Relaxed crystal structures

Sr2Pb2HoCu3O8 (P4/mmm), relaxed in r2SCAN:
{"group": "P4/mmm", "cell": {"a": 3.792, "c": 15.779}, "sites": [["Sr", "2g", 0, 0, 0.2198], ["Pb", "2h", 0.5, 0.5, 0.3868], ["Ho", "1a", 0, 0, 0], ["Cu", "1b", 0, 0, 0.5], ["Cu", "2h", 0.5, 0.5, 0.1018], ["O", "2g", 0, 0, 0.3831], ["O", "2h", 0.5, 0.5, 0.2501], ["O", "4i", 0, 0.5, 0.0908]]}

Ho2Cu2O5 (Pna21), relaxed in r2SCAN:
{"group": "Pna2_1", "cell": {"a": 10.764, "b": 3.471, "c": 12.399}, "sites": [["Ho", "4a", 0.2073, 0.2179, 0], ["Ho", "4a", 0.043, 0.2192, 0.3287], ["Cu", "4a", 0.9886, 0.6581, 0.1121], ["Cu", "4a", 0.2621, 0.6536, 0.216], ["O", "4a", 0.1749, 0.7219, 0.3547], ["O", "4a", 0.3229, 0.715, 0.0654], ["O", "4a", 0.1248, 0.3389, 0.1643], ["O", "4a", 0.4279, 0.7787, 0.2621], ["O", "4a", 0.4245, 0.2243, 0.4732]]}

PbCu2O4 (P42/mmc), relaxed in r2SCAN:
{"group": "P4_2/mmc", "cell": {"a": 6.409, "c": 5.172}, "sites": [["Pb", "2c", 0, 0.5, 0], ["Cu", "4j", 0.1938, 0, 0], ["O", "8n", 0.2045, 0.2045, 0.25]]}

HoCu2O4 (C2/c), relaxed in r2SCAN:
{"group": "I2/a", "cell": {"a": 5.644, "b": 9.527, "c": 5.573, "beta": 91.87}, "sites": [["Ho", "4e", 0.25, 0.6252, 0], ["Cu", "4a", 0, 0, 0], ["Cu", "4d", 0.25, 0.25, 0.25], ["O", "8f", 0.0959, 0.071, 0.2936], ["O", "8f", 0.9585, 0.1756, 0.8606]]}

HoCu2O4 (C2/c), relaxed in HSE06:
{"group": "I2/a", "cell": {"a": 5.68, "b": 9.505, "c": 5.57, "beta": 92.74}, "sites": [["Ho", "4e", 0.25, 0.6251, 0], ["Cu", "4a", 0, 0, 0], ["Cu", "4d", 0.25, 0.25, 0.25], ["O", "8f", 0.0926, 0.0699, 0.2931], ["O", "8f", 0.9597, 0.1748, 0.8645]]}

SrCu6O8 (Fm-3m), relaxed in r2SCAN:
{"group": "Fm-3m", "cell": {"a": 9.28}, "sites": [["Sr", "4a", 0, 0, 0], ["Cu", "24d", 0, 0.25, 0.25], ["O", "32f", 0.149, 0.149, 0.149]]}

PbCu2O3 (Cmme), relaxed in r2SCAN:
{"group": "Cmme", "cell": {"a": 5.314, "b": 12.362, "c": 4.692}, "sites": [["Pb", "4g", 0, 0.25, 0.765], ["Cu", "8m", 0, 0.0653, 0.2573], ["O", "4a", 0.25, 0, 0], ["O", "8k", 0.25, 0.1337, 0.5]]}

Ho2CuO4 (Cmce), relaxed in r2SCAN:
{"group": "Cmce", "cell": {"a": 11.665, "b": 5.428, "c": 5.424}, "sites": [["Ho", "8d", 0.3463, 0, 0], ["Cu", "4a", 0, 0, 0], ["O", "8f", 0, 0.2979, 0.2028], ["O", "8e", 0.25, 0.2404, 0.25]]}

Ho2CuO4 (I4/mmm), relaxed in r2SCAN:
{"group": "I4/mmm", "cell": {"a": 3.822, "c": 11.521}, "sites": [["Ho", "4e", 0, 0, 0.3487], ["Cu", "2a", 0, 0, 0], ["O", "4c", 0, 0.5, 0], ["O", "4d", 0, 0.5, 0.25]]}
